Relaxed crystal structures

ZnTe (P6422), relaxed in r2SCAN+rVV10:
{"group": "P6_422", "cell": {"a": 4.272, "c": 9.674}, "sites": [["Zn", "3c", 0.5, 0, 0], ["Te", "3d", 0.5, 0, 0.5]]}

ZnTe (P42/mnm), relaxed in r2SCAN+rVV10:
{"group": "P4_2/mnm", "cell": {"a": 7.392, "c": 4.331}, "sites": [["Zn", "4g", 0.1717, 0.8283, 0], ["Te", "4f", 0.1887, 0.1887, 0]]}

Zn3BeTe4 (R3m), relaxed in r2SCAN+rVV10:
{"group": "R3m", "cell": {"a": 4.224, "c": 41.478}, "sites": [["Be", "3a", 0, 0, 0], ["Te", "3a", 0, 0, 0.0588], ["Zn", "3a", 0, 0, 0.7478], ["Te", "3a", 0, 0, 0.811], ["Zn", "3a", 0, 0, 0.5], ["Te", "3a", 0, 0, 0.5632], ["Zn", "3a", 0, 0, 0.2524], ["Te", "3a", 0, 0, 0.3158]]}

ZnTe (P-3m1), relaxed in r2SCAN+rVV10:
{"group": "P-3m1", "cell": {"a": 4.269, "c": 7.159}, "sites": [["Zn", "2d", "1/3", "2/3", 0.8726], ["Te", "2d", "1/3", "2/3", 0.2609]]}

Zn3Te4 (C2), relaxed in r2SCAN+rVV10:
{"group": "C2", "cell": {"a": 5.739, "b": 6.398, "c": 11.412, "beta": 102.16}, "sites": [["Zn", "2a", 0, 0, 0], ["Zn", "4c", 0.5967, -0.0392, 0.276], ["Te", "4c", 0.3135, 0.2444, 0.1371], ["Te", "4c", 0.3137, 0.7844, 0.3991]]}
